Relaxed structures: P3121 BeF2(10-11) on I4/mmm KrF2(211)

3 cells of BeF2(10-11) on 3 of KrF2(211), with [11-2-3] along [1-31]; the film is strained by +3.7% and −2.5% in the plane and +0.1% along its normal. The learned potential PET-MAD placed the film on the substrate, for up to three pairs of terminations. DFT then relaxed up to 6 Å on each side of the interface, with the rest of the substrate held and the rest of the film rigid, and the same atoms of each slab alone.

The interface (54 Be, 174 F and 33 Kr atoms), relaxed in r2SCAN+rVV10:
261
Lattice="-1.3023 7.0062 0 -12.9237 0 0 0 0 53.76" pbc="T T F"
F -12.566 5.374 7.375
F -8.258 5.374 7.375
F -3.95 5.374 7.375
Kr -9.686 4.288 8.026
Kr -5.378 4.288 8.026
Kr -1.07 4.288 8.026
F -11.117 3.207 8.668
F -6.809 3.207 8.668
F -2.501 3.207 8.668
F -13.113 1.417 9.174
F -8.805 1.417 9.174
F -4.497 1.417 9.174
Kr -10.209 0.32 9.851
Kr -5.901 0.32 9.851
Kr -1.593 0.32 9.851
F -12.912 6.21 10.508
F -8.605 6.21 10.508
F -4.297 6.21 10.508
F -10.544 4.508 11.24
F -6.236 4.508 11.24
F -1.928 4.508 11.24
Kr -11.924 3.315 11.782
Kr -7.616 3.315 11.782
Kr -3.308 3.315 11.782
F -13.298 2.112 12.317
F -8.99 2.112 12.317
F -4.682 2.112 12.317
F -10.914 0.46 13.249
F -6.606 0.46 13.249
F -2.298 0.46 13.249
Kr -13.658 6.311 13.761
Kr -9.35 6.311 13.761
Kr -5.042 6.311 13.761
F -10.792 5.156 14.273
F -6.484 5.156 14.273
F -2.176 5.156 14.273
F -12.784 3.562 14.979
F -8.476 3.562 14.979
F -4.168 3.562 14.979
Kr -9.918 2.407 15.491
Kr -5.61 2.407 15.491
Kr -1.302 2.407 15.491
F -11.36 1.252 16.003
F -7.052 1.252 16.003
F -2.744 1.252 16.003
F -10.346 6.663 16.709
F -6.038 6.663 16.709
F -1.73 6.663 16.709
Kr -11.788 5.509 17.221
Kr -7.48 5.509 17.221
Kr -3.172 5.509 17.221
F -13.23 4.354 17.733
F -8.922 4.354 17.733
F -4.614 4.354 17.733
F -10.914 2.759 18.439
F -6.606 2.759 18.439
F -2.298 2.759 18.439
Kr -12.356 1.605 18.951
Kr -8.048 1.605 18.951
Kr -3.74 1.605 18.951
F -9.49 0.45 19.463
F -5.182 0.45 19.463
F -0.874 0.45 19.463
F -12.784 5.861 20.169
F -8.476 5.861 20.169
F -4.168 5.861 20.169
Kr -9.918 4.707 20.681
Kr -5.61 4.707 20.681
Kr -1.302 4.707 20.681
F -7.036 3.547 21.19
F -11.33 3.567 21.248
F -2.716 3.553 21.223
F -13.237 1.891 22
F -9.004 1.882 22.019
F -4.653 1.867 21.993
Kr -6.078 0.731 22.535
Kr -1.706 0.693 22.489
Kr -10.389 0.686 22.553
F -4.412 6.498 22.953
F -13.068 6.493 23.081
F -8.81 6.609 23.096
F -6.449 4.935 23.665
F -1.996 4.823 23.953
Kr -7.885 3.84 24.242
Kr -3.438 3.671 24.41
F -10.842 5.091 24.6
F -9.298 2.695 24.821
Kr -12.155 3.705 24.752
F -0.573 2.381 24.91
F -4.88 2.537 24.893
F -6.971 1.282 25.489
F -2.154 0.268 25.569
F -11.477 0.617 25.811
Kr -5.205 6.625 25.942
F -6.94 5.934 26.266
Kr -8.271 0.413 26.457
Kr -13.777 6.262 26.533
F -1.954 4.747 27.285
F -11.012 6.527 27.525
F -3.24 1.396 28.08
F -12.224 3.984 28.084
F -8.572 5.734 28.338
F -0.86 0.825 28.939
Be -2.152 4.539 28.906
F -9.971 3.117 28.965
F -6.098 5.342 28.958
Be -2.259 1.581 29.142
F -3.622 5.007 29.108
Be -11.197 6.738 29.128
F -11.311 0.36 29.247
F -7.444 2.685 29.222
Be -11.335 3.917 29.244
Be -7.497 6.004 29.267
F -5.894 0.624 29.44
F -1.911 3.121 29.363
Be -6.109 2.073 29.503
F -8.943 0.835 29.619
F -1.268 5.55 29.632
F -5.062 3.088 29.732
Be -12.743 0.086 29.789
Be -8.915 2.389 29.762
Be -4.972 4.682 29.754
F -11.007 5.395 29.79
F -2.754 1.024 30.55
F -11.876 3.213 30.561
F -7.86 5.533 30.703
F -5.077 5.089 31.237
F -12.855 0.456 31.277
F -8.963 2.781 31.256
Be -2.852 1.163 32.067
F -6.71 2.134 32.092
Be -11.934 3.479 32.073
F -2.837 4.522 32.135
F -11.87 6.897 32.15
Be -8.016 5.779 32.195
F -4.245 1.787 32.418
F -13.292 4.143 32.433
Be -11.914 0.605 32.493
Be -8.041 2.904 32.489
Be -4.163 5.257 32.475
F -9.388 6.444 32.481
F -1.838 2.178 32.639
F -10.895 4.511 32.59
F -6.984 6.815 32.699
F -3.961 6.774 32.744
F -11.712 2.114 32.803
Be -5.62 1.336 32.912
Be -1.761 3.703 32.893
F -7.798 4.39 32.866
Be -10.816 6.029 32.889
F -8.682 2.238 33.712
F -4.808 4.573 33.712
F -13.858 6.909 33.712
F -5.828 1.656 34.405
F -1.954 3.992 34.405
F -11.004 6.327 34.405
Be -12.659 0.109 35.245
Be -8.786 2.445 35.245
Be -4.912 4.78 35.245
F -3.543 1.184 35.29
F -12.593 3.519 35.29
F -8.719 5.854 35.29
F -1.097 0.771 35.566
Be -4.896 1.869 35.621
F -10.147 3.107 35.566
Be -1.023 4.205 35.621
F -6.273 5.442 35.566
Be -10.072 6.54 35.621
F -11.62 1.138 35.745
F -7.746 3.474 35.745
F -3.872 5.809 35.745
F -8.594 1.057 35.917
F -4.721 3.393 35.917
F -13.771 5.728 35.917
Be -2.49 0.33 36.033
Be -11.54 2.665 36.033
Be -7.666 5 36.033
F -5.512 1.182 36.858
F -1.638 3.517 36.858
F -10.688 5.853 36.858
F -2.657 0.6 37.55
F -11.707 2.936 37.55
F -7.833 5.271 37.55
F -0.372 0.128 38.435
Be -5.615 1.389 38.39
F -9.422 2.463 38.435
Be -1.741 3.724 38.39
F -5.548 4.798 38.435
Be -10.791 6.06 38.39
F -6.976 2.051 38.712
F -3.102 4.386 38.712
F -12.152 6.722 38.712
Be -1.726 0.814 38.766
Be -10.776 3.149 38.766
Be -6.902 5.484 38.766
F -8.449 0.082 38.891
F -4.575 2.418 38.891
F -13.625 4.753 38.891
F -5.424 0.001 39.062
F -1.55 2.337 39.062
F -10.6 4.672 39.062
Be -8.369 1.609 39.179
Be -4.495 3.945 39.179
Be -13.545 6.28 39.179
F -2.341 0.126 40.003
F -11.391 2.461 40.003
F -7.517 4.797 40.003
F -8.536 1.88 40.696
F -4.662 4.215 40.696
F -13.712 6.551 40.696
Be -2.456 0.325 41.533
Be -11.506 2.66 41.533
Be -7.632 4.995 41.533
F -6.263 1.371 41.569
F -2.389 3.706 41.569
F -11.439 6.042 41.569
F -3.823 0.949 41.867
Be -7.601 2.066 41.908
F -12.873 3.285 41.867
Be -3.727 4.401 41.908
F -8.999 5.62 41.867
Be -12.777 6.737 41.908
F -1.416 1.329 42.07
F -10.466 3.664 42.07
F -6.592 5.999 42.07
F -11.286 1.264 42.22
F -7.412 3.599 42.22
F -3.538 5.935 42.22
Be -5.221 0.529 42.361
Be -1.347 2.864 42.361
Be -10.397 5.199 42.361
F -8.227 1.404 43.154
F -4.354 3.74 43.154
F -13.404 6.075 43.154
F -5.435 0.816 43.843
F -1.561 3.151 43.843
F -10.611 5.487 43.843
F -3.145 0.359 44.723
Be -8.339 1.511 44.696
F -12.195 2.694 44.723
Be -4.465 3.846 44.696
F -8.321 5.03 44.723
Be -13.515 6.182 44.696
Be -11.121 1.764 45.026
F -9.721 2.209 44.982
Be -7.247 4.099 45.026
F -5.847 4.545 44.982
Be -3.373 6.434 45.026
F -1.973 6.88 44.982
F -11.242 0.288 45.218
Be -4.606 0.953 45.198
F -7.368 2.624 45.218
Be -0.732 3.289 45.198
F -3.494 4.959 45.218
Be -9.782 5.624 45.198
F -8.23 0.176 45.37
F -4.356 2.512 45.37
F -13.406 4.847 45.37
F -5.142 0.222 46.307
F -1.268 2.558 46.307
F -10.318 4.893 46.307

The strained slab of P3121 BeF2(10-11) alone (54 Be and 108 F atoms), relaxed in r2SCAN+rVV10:
162
Lattice="-1.3023 7.0062 0 -12.9237 0 0 0 0 32" pbc="T T F"
F -3.3 1.643 7.026
F -12.366 3.938 7.033
F -8.485 6.214 6.999
F -0.883 0.837 7.708
F -9.956 3.132 7.707
F -6.069 5.464 7.7
F -11.287 0.313 7.942
F -7.429 2.652 7.918
F -3.549 4.968 7.936
Be -2.264 1.571 8.017
Be -11.329 3.876 8.022
Be -7.454 6.195 7.996
Be -6.063 2.125 8.223
Be -2.176 4.471 8.26
Be -11.224 6.793 8.253
Be -12.739 0.137 8.512
F -5.749 0.718 8.457
F -8.969 0.878 8.542
Be -8.872 2.45 8.504
F -1.843 3.075 8.534
Be -4.997 4.778 8.509
F -10.908 5.391 8.514
F -5.117 3.21 8.551
F -1.242 5.575 8.551
F -2.714 0.886 9.383
F -11.768 3.21 9.397
F -7.887 5.555 9.388
F -12.788 0.571 10.001
F -8.92 2.889 9.993
F -5.047 5.223 9.995
Be -2.842 1.154 10.875
F -6.697 2.205 10.87
Be -11.889 3.486 10.889
F -2.818 4.555 10.873
Be -8.012 5.821 10.881
F -11.866 6.888 10.873
F -4.226 1.808 11.184
Be -8.024 2.97 11.244
F -13.271 4.144 11.195
Be -4.151 5.311 11.246
F -9.395 6.476 11.192
Be -11.892 0.643 11.252
F -1.832 2.197 11.412
F -10.876 4.531 11.414
F -6.999 6.863 11.415
F -11.657 2.129 11.626
F -7.784 4.458 11.609
F -3.919 6.8 11.608
Be -5.621 1.379 11.654
Be -1.747 3.717 11.654
Be -10.794 6.052 11.655
F -8.677 2.281 12.463
F -4.803 4.616 12.463
F -13.853 6.952 12.463
F -5.823 1.699 13.156
F -1.949 4.035 13.156
F -10.999 6.37 13.156
Be -12.655 0.152 13.996
F -3.538 1.227 14.041
Be -8.781 2.488 13.996
F -12.588 3.562 14.041
Be -4.907 4.823 13.996
F -8.714 5.897 14.041
F -1.092 0.814 14.317
F -10.142 3.15 14.317
F -6.268 5.485 14.317
Be -4.891 1.913 14.372
Be -1.018 4.248 14.372
Be -10.068 6.583 14.372
F -11.615 1.181 14.496
F -7.741 3.517 14.496
F -3.867 5.852 14.496
F -8.589 1.1 14.668
F -4.716 3.436 14.668
F -13.766 5.771 14.668
Be -2.485 0.373 14.784
Be -11.535 2.708 14.784
Be -7.661 5.044 14.784
F -5.507 1.225 15.609
F -1.633 3.56 15.609
F -10.683 5.896 15.609
F -2.652 0.643 16.302
F -11.702 2.979 16.302
F -7.828 5.314 16.302
Be -5.61 1.432 17.142
Be -1.736 3.767 17.142
Be -10.786 6.103 17.142
F -0.367 0.171 17.187
F -9.417 2.506 17.187
F -5.544 4.841 17.187
Be -1.721 0.857 17.518
F -6.971 2.094 17.463
Be -10.771 3.192 17.518
F -3.097 4.429 17.463
Be -6.897 5.527 17.518
F -12.147 6.765 17.463
F -8.444 0.125 17.642
F -4.57 2.461 17.642
F -13.62 4.796 17.642
F -5.419 0.044 17.814
F -1.545 2.38 17.814
F -10.595 4.715 17.814
Be -8.364 1.652 17.93
Be -4.49 3.988 17.93
Be -13.54 6.323 17.93
F -2.336 0.169 18.755
F -11.386 2.504 18.755
F -7.512 4.84 18.755
F -8.531 1.923 19.447
F -4.658 4.258 19.447
F -13.707 6.594 19.447
Be -2.451 0.368 20.285
F -6.258 1.414 20.32
Be -11.501 2.703 20.285
F -2.385 3.749 20.32
Be -7.627 5.038 20.285
F -11.434 6.085 20.32
F -3.818 0.992 20.618
F -12.868 3.328 20.618
F -8.994 5.663 20.618
Be -7.596 2.109 20.659
Be -3.722 4.444 20.659
Be -12.772 6.78 20.659
F -1.411 1.371 20.821
F -10.461 3.707 20.821
F -6.587 6.042 20.821
F -11.281 1.307 20.971
F -7.407 3.642 20.971
F -3.534 5.978 20.971
Be -5.216 0.572 21.112
Be -1.342 2.907 21.112
Be -10.392 5.242 21.112
F -8.223 1.447 21.905
F -4.349 3.783 21.905
F -13.399 6.118 21.905
F -5.43 0.859 22.594
F -1.556 3.194 22.594
F -10.606 5.529 22.594
Be -8.334 1.554 23.447
Be -4.46 3.889 23.447
Be -13.51 6.225 23.447
F -3.14 0.402 23.475
F -12.19 2.737 23.475
F -8.316 5.073 23.475
F -9.716 2.252 23.733
F -5.842 4.588 23.733
F -1.968 6.923 23.733
Be -11.116 1.807 23.778
Be -7.242 4.142 23.778
Be -3.368 6.477 23.778
Be -4.601 0.996 23.95
Be -0.727 3.332 23.95
Be -9.777 5.667 23.95
F -11.237 0.331 23.969
F -7.363 2.667 23.969
F -3.489 5.002 23.969
F -8.225 0.219 24.121
F -4.352 2.555 24.121
F -13.402 4.89 24.121
F -5.137 0.265 25.058
F -1.263 2.601 25.058
F -10.313 4.936 25.058
